Relaxed surfaces of CsAlTe2 (C2/c)

Miller indices refer to the conventional cell with roughly a = 11.9 Å, b = 11.9 Å, c = 18.1 Å, beta = 99.5°. A slab's termination, or an adsorbate's site, needn't be the most stable one. Unless it was free, the lattice is the bulk crystal's, which may come from another functional.

A (023) slab (24 Al, 24 Cs and 48 Te atoms), relaxed in r2SCAN+rVV10:
96
Lattice="11.9057 0 0 2.9898 25.1076 0 0 0 30.4448" pbc="T T F"
Te 3.642 21.59 8.318
Te 3.837 17.112 8.368
Cs 11.777 0.136 8.477
Al 4.723 19.395 8.987
Te 11.101 3.617 9.403
Te 11.249 8.031 9.38
Cs 12.133 11.681 9.453
Al 10.149 5.863 10.066
Te 12.581 19.344 10.42
Te 6.86 19.46 10.403
Te 12.84 15.09 10.532
Al 2.297 17.334 10.526
Cs 6.365 23.208 10.511
Al 14.035 21.491 10.573
Cs 6.944 15.68 10.735
Te 12.47 23.514 10.716
Te 2.102 1.462 11.532
Te 2.34 5.741 11.461
Te 8.028 5.786 11.481
Al 0.743 3.715 11.587
Al 12.78 7.881 11.627
Cs 8.55 9.573 11.612
Cs 7.977 1.835 11.807
Te 2.427 9.905 11.783
Cs 9.813 21.199 12.3
Te 9.755 13.014 12.444
Te 9.796 17.352 12.51
Al 11.26 15.197 12.628
Te 3.861 17.192 12.635
Al 5.295 19.36 12.575
Te 3.754 21.479 12.711
Cs 3.778 13.29 12.909
Cs 5.097 7.589 13.344
Te 5.13 3.715 13.582
Al 9.625 5.704 13.631
Te 8.139 24.472 13.57
Al 3.668 1.552 13.678
Te 11.057 3.538 13.667
Te 11.153 7.838 13.758
Cs 14.039 24.736 13.93
Cs 12.755 19.052 14.334
Al 8.328 17.187 14.645
Te 6.816 10.906 14.674
Al 8.344 13.102 14.696
Te 6.71 15.132 14.654
Te 12.824 15.126 14.713
Te 6.859 19.403 14.687
Cs 12.751 11.185 15.048
Cs 2.145 5.454 15.397
Te 2.071 1.512 15.732
Al 6.551 3.537 15.748
Te 8.186 1.506 15.79
Te 8.08 5.733 15.77
Te 11.026 22.343 15.757
Al 9.557 24.559 15.8
Cs 5.13 22.694 16.111
Cs 3.846 17.01 16.515
Te 3.743 8.801 16.687
Al 5.27 10.935 16.814
Te 3.838 13.101 16.778
Al 11.227 15.087 16.766
Te 9.766 12.924 16.862
Te 9.746 17.275 16.875
Cs 9.798 9.05 17.101
Cs 11.117 3.349 17.536
Te 14.131 20.267 17.734
Al 3.635 1.442 17.816
Te 14.025 24.555 17.81
Al 12.59 22.387 17.87
Te 8.089 24.394 17.935
Te 5.141 3.625 18.001
Cs 8.072 20.548 18.145
Cs 6.919 14.804 18.638
Te 12.468 6.734 18.661
Cs 6.346 7.066 18.832
Al 2.115 8.758 18.818
Al 2.247 12.924 18.858
Te 12.794 15.177 18.912
Te 6.867 10.853 18.963
Te 12.556 10.898 18.983
Cs 7.951 0.959 19.71
Te 5.416 18.232 19.728
Te 2.056 1.549 19.913
Cs 11.521 18.538 19.934
Al 3.851 20.255 19.872
Al 3.683 24.413 19.919
Te 11.026 22.286 20.042
Te 5.304 22.402 20.025
Al 4.747 10.776 20.379
Cs 2.762 4.958 20.992
Te 3.795 13.022 21.042
Te 3.647 8.608 21.065
Al 13.162 22.352 21.458
Cs 3.118 16.503 21.968
Te 14.244 20.157 22.127
Te 14.048 24.635 22.077

A (011) slab (24 Al, 24 Cs and 48 Te atoms), relaxed in r2SCAN+rVV10:
96
Lattice="11.9057 0 0 -2.963 21.2885 0 0 0 32.6002" pbc="T T F"
Te -0.515 14.209 8.13
Cs -0.109 6.341 8.832
Te -0.804 9.867 9.065
Al -1.661 12.258 9.212
Te 0.646 2.716 9.374
Cs 8.731 16.161 9.876
Te 2.474 16.479 10.187
Te -2.224 19.685 10.299
Al 0.932 14.479 10.384
Al 1.725 0.71 10.466
Cs 4.109 19.708 10.505
Te 8.095 12.452 10.601
Te 2.372 12.318 10.682
Cs 3.431 4.682 11.235
Al 0.749 10.384 11.176
Te 9.441 5.018 11.346
Al 11.041 3.054 11.604
Te 2.071 8.129 11.604
Cs 8.026 8.668 11.673
Te 3.879 0.898 11.829
Te 9.574 0.922 11.954
Cs 5.14 14.504 12.115
Al 8.192 20.203 12.443
Te -0.707 14.846 12.507
Al 9.635 12.761 12.759
Te 6.818 17.984 12.813
Cs 0.843 18.312 13.044
Te 5.143 10.736 13.057
Te -0.842 10.635 13.249
Cs 6.797 3.085 13.47
Te 0.776 3.392 13.687
Al 3.664 8.681 13.654
Al 2.288 1.263 13.984
Te 5.126 6.5 14.039
Cs -0.843 6.876 14.238
Te 3.792 20.561 14.315
Te -2.134 20.47 14.507
Cs 2.192 12.825 14.552
Te 8.067 13.21 14.832
Al 5.25 18.468 14.915
Al 6.57 11.046 15.206
Te 3.805 16.308 15.261
Cs -2.149 16.652 15.54
Te 8.218 9.061 15.647
Te 2.073 9.06 15.691
Cs 9.72 1.337 15.846
Te 3.852 1.766 16.023
Al 6.61 7.088 16.144
Al 2.333 20.86 16.456
Te 8.054 4.892 16.577
Cs 2.186 5.321 16.754
Te 6.87 18.887 16.909
Te 0.725 18.886 16.953
Cs -0.814 11.295 17.06
Te 5.138 11.639 17.339
Al 2.373 16.901 17.394
Al 3.693 9.479 17.686
Te 0.876 14.737 17.768
Cs 6.751 15.122 18.048
Te -0.829 7.477 18.094
Te 5.151 7.387 18.285
Cs -2.12 21.071 18.362
Te 6.779 0.159 18.561
Al 9.617 5.395 18.616
Te 11.129 3.267 18.913
Al 5.279 19.266 18.946
Cs 5.109 3.574 19.13
Te -2.121 17.312 19.351
Te 3.8 17.211 19.543
Cs 8.1 9.635 19.556
Te 2.125 9.963 19.787
Al -0.692 15.187 19.841
Te 9.65 13.101 20.093
Al 0.75 7.744 20.157
Cs 3.802 13.443 20.486
Te 2.332 5.737 20.646
Te 8.027 5.76 20.771
Cs 0.917 19.279 20.927
Al 0.865 3.605 20.996
Te 6.871 19.818 20.996
Te 2.465 1.64 21.254
Cs 8.475 1.976 21.365
Al 8.194 17.563 21.425
Te 6.571 15.629 21.918
Te 0.848 15.495 21.999
Al 10.181 5.948 22.134
Cs 4.834 8.239 22.096
Al 8.011 13.468 22.216
Te -0.739 8.262 22.301
Te 6.469 11.468 22.414
Cs 0.212 11.786 22.724
Te 11.26 3.942 23.226
Al -1.303 15.689 23.388
Te -2.159 18.08 23.535
Cs 0.109 0.318 23.768
Te 9.457 13.738 24.47

A (110) slab (16 Al, 16 Cs and 32 Te atoms), relaxed in r2SCAN+rVV10:
64
Lattice="8.4187 0 0 -2.0952 17.7719 0 0 0 32.1964" pbc="T T F"
Te 2.036 14.09 8.137
Te 6.395 14.076 8.138
Te 2.107 2.384 8.779
Cs 6.314 2.574 8.817
Al 4.219 15.031 8.982
Cs 2.105 7.759 9.937
Cs 6.324 7.907 10.118
Te 0.013 10.948 10.225
Te 4.199 10.907 10.246
Al 2.12 12.534 10.237
Al 6.302 12.513 10.234
Cs 0.004 16.629 10.324
Te 4.22 16.957 10.697
Al 2.108 3.436 11.064
Te -0.057 4.961 11.257
Te 4.274 4.964 11.253
Te 2.019 13.785 12.527
Te 6.407 13.771 12.522
Al 4.217 15.155 12.671
Te 2.111 1.69 13.069
Cs 6.317 2.205 13.148
Al 0.025 6.126 13.599
Al 4.194 6.125 13.597
Te 2.111 7.751 13.821
Te 6.317 7.704 13.914
Cs 0.004 10.961 14.293
Cs 4.211 11.036 14.306
Cs 0.001 16.111 14.8
Te 4.216 16.512 14.921
Al 2.109 3.045 15.305
Te -0.06 4.46 15.594
Te 4.279 4.46 15.592
Te 2.044 13.312 16.604
Te 6.384 13.311 16.603
Al 4.215 14.727 16.892
Te 2.107 1.26 17.275
Cs 6.323 1.661 17.396
Cs 2.113 6.736 17.891
Cs 6.319 6.81 17.903
Te 0.007 10.068 18.283
Te 4.213 10.021 18.375
Al 2.13 11.647 18.599
Al 6.299 11.645 18.597
Cs 0.006 15.567 19.049
Te 4.213 16.082 19.128
Al 2.107 2.617 19.525
Te -0.083 4 19.674
Te 4.305 3.987 19.67
Te 2.05 12.808 20.943
Te 6.381 12.811 20.939
Al 4.215 14.335 21.133
Te 2.103 0.815 21.499
Cs 6.319 1.143 21.873
Al 4.204 5.238 21.96
Al 0.021 5.258 21.962
Te 6.31 6.824 21.971
Te 2.124 6.865 21.951
Cs -0.001 9.864 22.078
Cs 4.218 10.013 22.26
Al 2.105 2.741 23.214
Cs 0.009 15.198 23.379
Te 4.216 15.388 23.417
Te -0.072 3.696 24.058
Te 4.288 3.682 24.059

A (101) slab (24 Al, 24 Cs and 48 Te atoms), relaxed in r2SCAN+rVV10:
96
Lattice="11.9059 0 0 0 23.0766 0 0 0 31.2295" pbc="T T F"
Cs 3.114 5.684 8.536
Cs 2.839 17.222 8.536
Te 2.325 2.057 8.682
Te 3.628 13.595 8.682
Te 3.785 9.212 9.09
Te 2.168 20.75 9.09
Al 4.744 11.505 9.55
Al 1.209 23.043 9.55
Cs 11.479 3.8 10.737
Cs 6.38 15.338 10.737
Te 10.988 0.014 10.947
Al 3.851 2.104 10.942
Te 5.425 4.12 10.902
Te 6.871 11.552 10.947
Al 2.102 13.643 10.942
Te 0.528 15.658 10.902
Te 0.641 11.492 10.967
Te 5.312 23.03 10.967
Al 2.247 9.492 11.268
Al 3.706 21.031 11.268
Te 0.911 7.225 11.442
Te 5.042 18.764 11.442
Cs 6.906 7.645 11.641
Cs 10.953 19.184 11.641
Cs 8.069 1.955 12.718
Cs 9.79 13.493 12.718
Al 0.674 0.131 13.104
Te 2.211 2.262 13.058
Al 5.279 11.67 13.104
Te 3.742 13.8 13.058
Te 9.768 9.648 13.199
Te 8.091 21.186 13.199
Te 3.842 9.517 13.346
Te 2.111 21.055 13.346
Al 11.236 7.522 13.561
Al 6.623 19.06 13.561
Te 9.759 5.329 13.678
Te 8.1 16.868 13.678
Cs 3.836 5.643 13.988
Cs 2.117 17.181 13.988
Cs 5.135 0 14.899
Cs 0.818 11.538 14.899
Te 11.015 0.383 15.198
Te 6.844 11.921 15.198
Al 8.32 9.709 15.357
Al 9.539 21.247 15.357
Te 0.928 7.687 15.615
Te 6.694 7.687 15.615
Te 5.025 19.225 15.615
Te 11.165 19.225 15.615
Al 8.32 5.665 15.873
Al 9.539 17.203 15.873
Te 6.844 3.453 16.032
Te 11.015 14.991 16.032
Cs 0.818 3.835 16.33
Cs 5.135 15.374 16.33
Cs 3.836 9.731 17.242
Cs 2.117 21.269 17.242
Te 9.759 10.045 17.551
Te 8.1 21.583 17.551
Al 11.236 7.852 17.668
Al 6.623 19.39 17.668
Te 3.842 5.857 17.883
Te 2.111 17.395 17.883
Te 9.768 5.726 18.031
Te 8.091 17.265 18.031
Al 5.279 3.704 18.126
Al 0.674 15.243 18.126
Te 3.742 1.574 18.172
Te 2.211 13.112 18.172
Cs 9.79 1.881 18.512
Cs 8.069 13.419 18.512
Cs 6.906 7.728 19.589
Cs 10.953 19.267 19.589
Te 0.911 8.148 19.787
Te 5.042 19.687 19.787
Al 2.247 5.882 19.962
Al 3.706 17.42 19.962
Al 2.102 1.731 20.287
Te 6.871 3.822 20.282
Te 0.641 3.882 20.263
Te 5.425 11.254 20.327
Al 3.851 13.27 20.287
Te 5.312 15.42 20.263
Te 10.988 15.36 20.282
Te 0.528 22.793 20.327
Cs 6.38 0.035 20.492
Cs 11.479 11.574 20.492
Al 4.744 3.869 21.679
Al 1.209 15.408 21.679
Te 3.785 6.162 22.139
Te 2.168 17.701 22.139
Te 3.628 1.779 22.547
Te 2.325 13.317 22.547
Cs 3.114 9.69 22.693
Cs 2.839 21.228 22.693

A (10-2) slab (24 Al, 24 Cs and 48 Te atoms), relaxed in r2SCAN+rVV10:
96
Lattice="11.9059 0 0 0 27.315 0 0 0 28.7319" pbc="T T F"
Te 3.605 13.451 8.228
Te 8.3 27.108 8.228
Te 3.801 8.978 8.5
Te 8.105 22.635 8.5
Cs 4.665 5.306 8.83
Cs 7.241 18.964 8.83
Al 2.729 11.218 9.02
Al 9.177 24.876 9.02
Te 5.35 1.957 10.194
Te 6.556 15.614 10.194
Te 6.775 11.373 10.418
Al 5.166 13.396 10.379
Te 5.131 25.031 10.418
Al 6.74 27.054 10.379
Cs 11.415 1.395 10.493
Te 0.602 11.263 10.46
Cs 0.491 15.052 10.493
Te 11.304 24.921 10.46
Al 5.318 9.248 10.734
Al 6.588 22.906 10.734
Cs 1.145 7.542 10.845
Cs 10.761 21.2 10.845
Te 6.856 7.227 11.039
Te 5.05 20.884 11.039
Te 2.271 4.151 11.927
Te 9.635 17.809 11.927
Al 3.79 2.004 12.304
Al 8.115 15.661 12.304
Cs 8.226 3.961 12.418
Cs 9.53 9.643 12.402
Te 9.571 13.496 12.427
Cs 3.68 17.619 12.418
Cs 2.376 23.301 12.402
Te 2.335 27.153 12.427
Te 8.3 0.052 12.481
Te 3.606 13.709 12.481
Al 2.179 11.541 12.602
Al 9.727 25.199 12.602
Te 3.715 9.433 12.884
Te 8.191 23.091 12.884
Te 11.264 6.478 13.985
Te 0.642 20.136 13.985
Al 0.883 4.296 14.189
Al 11.023 17.954 14.189
Cs 6.586 11.937 14.317
Cs 5.32 25.595 14.317
Te 5.357 2.258 14.366
Te 11.161 2.258 14.366
Cs 5.32 6.237 14.415
Te 0.745 15.916 14.366
Te 6.549 15.916 14.366
Cs 6.586 19.895 14.415
Al 0.883 0.221 14.543
Al 11.023 13.878 14.543
Te 0.642 11.696 14.746
Te 11.264 25.354 14.746
Te 8.191 8.741 15.848
Te 3.715 22.398 15.848
Al 9.727 6.633 16.13
Al 2.179 20.291 16.13
Cs 8.226 0.556 16.314
Te 8.3 4.465 16.251
Te 2.335 4.679 16.305
Cs 2.376 8.531 16.33
Cs 3.68 14.213 16.314
Te 3.606 18.123 16.251
Te 9.571 18.336 16.305
Cs 9.53 22.189 16.33
Al 3.79 2.513 16.427
Al 8.115 16.171 16.427
Te 2.271 0.366 16.805
Te 9.635 14.023 16.805
Te 5.05 10.948 17.693
Te 6.856 24.605 17.693
Cs 10.761 10.632 17.887
Cs 1.145 24.29 17.887
Al 6.588 8.926 17.998
Al 5.318 22.584 17.998
Cs 11.415 3.122 18.239
Cs 0.491 16.78 18.239
Te 5.131 6.801 18.314
Te 11.304 6.911 18.272
Te 6.775 20.459 18.314
Te 0.602 20.569 18.272
Al 6.74 4.778 18.353
Al 5.166 18.436 18.353
Te 5.35 2.56 18.538
Te 6.556 16.218 18.538
Al 9.177 6.956 19.712
Al 2.729 20.614 19.712
Cs 7.241 12.868 19.901
Cs 4.665 26.525 19.901
Te 8.105 9.197 20.232
Te 3.801 22.854 20.232
Te 8.3 4.724 20.504
Te 3.605 18.381 20.504

A (111) slab (16 Al, 16 Cs and 32 Te atoms), relaxed in r2SCAN+rVV10:
64
Lattice="8.4187 0 0 -2.095 20.5425 0 0 0 29.5528" pbc="T T F"
Te -0.077 10.869 8.739
Te 4.294 10.881 8.739
Al 2.111 9.581 8.841
Cs 2.098 14.126 8.904
Cs 6.335 14.208 8.859
Te 2.117 7.072 9.04
Cs 2.098 3.103 9.107
Cs 6.319 7.315 9.186
Te 6.312 3.598 9.508
Te -2.07 20.506 9.72
Te 2.082 20.509 9.719
Te 4.213 16.736 10.333
Te 0.007 16.798 10.347
Al 6.311 1.251 10.552
Al 2.141 18.276 10.971
Al 6.289 18.273 10.972
Al 0.015 10.946 11.42
Al 4.204 10.949 11.419
Al 2.112 7.356 11.717
Te 6.319 12.307 12.238
Te 2.109 12.315 12.283
Te -0.084 8.577 12.432
Te 4.306 8.581 12.433
Te 2.113 4.956 12.671
Cs 2.101 1.072 12.845
Cs 6.319 5.165 12.913
Te 6.309 1.497 13.24
Te 2.039 18.354 13.594
Te 6.391 18.355 13.595
Cs 0.002 15.17 13.971
Cs 4.214 15.234 14.01
Al 4.214 19.643 14.213
Al 2.11 5.209 15.34
Cs 2.11 9.617 15.543
Cs 6.322 9.681 15.582
Te -0.067 6.497 15.958
Te 4.285 6.498 15.959
Te 2.11 2.812 16.313
Cs 0.005 19.686 16.639
Cs 6.318 3.237 16.708
Te 4.211 19.896 16.882
Te 2.018 16.27 17.12
Te 6.408 16.275 17.121
Te 0.004 12.544 17.314
Te 4.214 12.536 17.269
Al 4.212 17.495 17.836
Al 2.119 13.902 18.134
Al 6.309 13.905 18.133
Al 0.035 6.578 18.58
Al 4.183 6.575 18.581
Al 2.108 3.058 19
Te 2.111 8.115 19.22
Te 6.317 8.053 19.206
Te -0.025 4.345 19.833
Te 4.241 4.342 19.834
Te 2.107 0.711 20.045
Cs 6.321 1.205 20.446
Cs 0.005 17.537 20.366
Te 4.207 17.78 20.512
Cs 4.225 10.725 20.649
Cs -0.011 10.643 20.693
Al 4.212 15.27 20.712
Te 2.03 13.971 20.813
Te 6.401 13.982 20.814

A (132) slab (32 Al, 32 Cs and 64 Te atoms), relaxed in r2SCAN+rVV10 with the first 68 atoms held:
128
Lattice="18.8247 0 0 -6.5758 19.574 0 0 0 32.2455" pbc="T T F"
Te -3.289 11.618 12.556
Al 13.676 9.75 12.693
Al 9.868 16.338 12.763
Te 8.009 14.47 12.901
Cs -1.4 14.941 13.118
Al -2.357 19.332 13.116
Al 7.078 19.314 13.159
Te -1.404 4.53 13.335
Te 8.007 4.487 13.311
Te 5.087 17.643 13.337
Te -4.261 17.587 13.458
Cs 18.349 0.749 13.611
Cs 8.939 0.808 13.652
Te 5.083 7.655 13.755
Te 14.562 7.602 13.872
Cs 2.363 10.4 14.059
Te 11.768 10.759 14.233
Al 9.864 8.924 14.411
Al 6.15 15.536 14.44
Te 4.246 13.701 14.618
Cs 13.651 14.06 14.792
Te 1.452 16.858 14.979
Te 10.931 16.805 15.096
Cs 4.241 4.137 15.24
Cs 13.651 4.078 15.199
Te 1.45 6.872 15.393
Te 5.169 0.356 15.516
Te 14.582 0.399 15.54
Te 10.927 6.817 15.514
Al -0.453 5.127 15.735
Al 8.936 5.146 15.692
Cs -1.411 9.518 15.732
Te 8.005 9.99 15.95
Al 6.146 8.121 16.088
Al 2.338 14.71 16.158
Te 0.479 12.842 16.295
Cs 9.895 13.313 16.513
Al 8.937 17.704 16.511
Al -0.452 17.685 16.554
Te 0.478 2.858 16.705
Te 9.891 2.901 16.729
Te -2.443 16.014 16.731
Te 7.034 15.959 16.853
Cs 4.243 18.695 17.005
Cs -5.167 18.754 17.047
Te 16.378 6.026 17.15
Te 7.032 5.973 17.266
Cs 13.658 8.772 17.453
Te 4.238 9.13 17.628
Al 2.334 7.295 17.806
Al -1.38 13.907 17.834
Te -3.284 12.073 18.012
Cs 6.121 12.431 18.187
Te 12.747 15.229 18.374
Te 3.401 15.176 18.49
Cs 6.121 2.449 18.593
Cs 15.536 2.508 18.635
Te 12.744 5.244 18.787
Te 3.397 5.189 18.909
Te 0.477 18.345 18.935
Te 9.888 18.302 18.911
Al 1.406 3.518 19.086
Al 10.841 3.499 19.13
Cs 9.884 7.89 19.127
Te 0.475 8.361 19.345
Al -1.384 6.493 19.483
Al 13.633 13.081 19.552
Te 11.773 11.213 19.69
Te 4.146 0.59 8.111
Te -2.002 10.159 8.584
Cs 14.169 12.715 9.18
Al 15.138 8.567 9.56
Te -3.334 16.119 9.556
Al -1.925 18.19 9.667
Te -6.371 19.321 9.907
Al 2.446 0.868 10.03
Te 15.592 6.102 9.966
Te 5.902 6.305 9.974
Cs 6.697 2.77 10.183
Te 12.749 9.259 10.238
Cs 15.711 2.367 10.422
Cs 10.107 11.946 11.009
Al -1.216 10.729 11.091
Te 0.658 12.416 11.145
Al -5.255 17.193 11.07
Te 11.83 15.274 11.282
Cs 2.381 5.991 11.515
Cs 2.71 15.415 11.496
Te 8.944 18.421 11.54
Te -0.298 18.485 11.587
Cs 11.682 5.697 11.735
Te 8.989 8.474 11.983
Te 3.247 2.049 12.147
Al 7.001 6.716 12.198
Te -0.346 8.503 12.16
Te 12.523 1.899 12.253
Al -2.284 6.794 12.353
Cs 6.256 11.042 12.659
Cs 2.228 11.789 19.587
Al 10.768 16.037 19.893
Te 2.537 1.358 19.992
Al 1.483 16.115 20.047
Te 11.813 1.208 20.099
Te 8.83 14.328 20.086
Te -0.505 14.358 20.262
Cs -3.198 17.134 20.511
Te 8.782 4.346 20.658
Te -0.46 4.41 20.705
Cs 5.774 7.416 20.749
Cs 6.103 16.84 20.73
Te 15.479 7.557 20.964
Te 7.826 10.415 21.1
Al 13.739 5.638 21.176
Cs -1.623 10.885 21.237
Al 9.7 12.102 21.154
Cs 18.174 0.89 21.823
Te -4.265 13.572 22.008
Cs 8.363 0.487 22.062
Al 12.613 2.389 22.215
Te 14.855 3.51 22.339
Te 2.582 16.526 22.271
Te 11.717 16.73 22.279
Al 10.409 4.641 22.578
Te 11.818 6.712 22.689
Al 12.171 14.264 22.685
Cs 13.139 10.116 23.066
Te 10.486 12.672 23.662
Te 10.914 2.668 24.134

A (021) slab (16 Al, 16 Cs and 32 Te atoms), relaxed in r2SCAN+rVV10 with the first 26 atoms held:
64
Lattice="11.9057 0 0 2.9898 18.6249 0 0 0 29.2553" pbc="T T F"
Te 2.132 7.271 12.508
Te 8.292 7.276 12.51
Te 12.663 13.262 12.968
Al 5.2 17.94 12.956
Cs 6.709 13.71 13.113
Cs 11.168 9.743 13.335
Al 6.682 5.452 13.444
Te 5.211 10.167 13.48
Te 9.683 16.14 13.831
Te 3.731 16.074 14.026
Te 8.191 3.478 14.368
Al 3.742 8.157 14.356
Cs 2.238 3.921 14.523
Cs 12.657 18.509 14.732
Te 3.714 0.327 14.888
Al 11.154 14.274 14.9
Te 11.165 6.356 15.229
Te 5.212 6.29 15.425
Te 9.685 12.264 15.776
Al 8.213 16.978 15.812
Cs 3.727 12.688 15.921
Cs 8.186 8.721 16.142
Al 9.696 4.491 16.3
Te 2.233 9.168 16.287
Te 6.604 15.154 16.745
Te 12.763 15.16 16.747
Te 3.527 18.059 8.051
Cs 2.977 2.037 9.187
Te 9.477 2.213 9.307
Te 5.38 8.284 9.527
Al 4.649 16.5 9.652
Al 10.986 0.392 10.11
Te 3.782 14.181 10.224
Cs 9.939 14.391 10.283
Cs 2.706 10.699 10.631
Te 8.447 11.09 10.869
Te 6.786 17.143 10.946
Al 4.262 6.724 11.136
Te 12.528 17.044 11.068
Te 5.089 4.35 11.608
Cs 10.806 4.684 11.638
Al 6.86 9.263 11.573
Cs 6.826 0.952 11.788
Te 0.682 1.27 12.119
Al 14.116 15.272 12.059
Te 11.224 2.535 17.136
Al 12.686 7.158 17.196
Cs 5.08 2.854 17.468
Cs 4.09 17.746 17.617
Te 9.807 18.08 17.647
Al 8.036 13.167 17.683
Al 10.633 15.706 18.119
Te 2.367 5.386 18.187
Te 8.109 5.287 18.309
Te 6.449 11.34 18.386
Cs 12.19 11.731 18.624
Cs 4.957 8.039 18.973
Te 11.114 8.25 19.032
Al 0.92 3.413 19.145
Al 10.247 5.931 19.603
Te 9.516 14.146 19.728
Te 2.429 1.592 19.948
Cs 8.929 1.768 20.068
Te 11.369 4.372 21.204
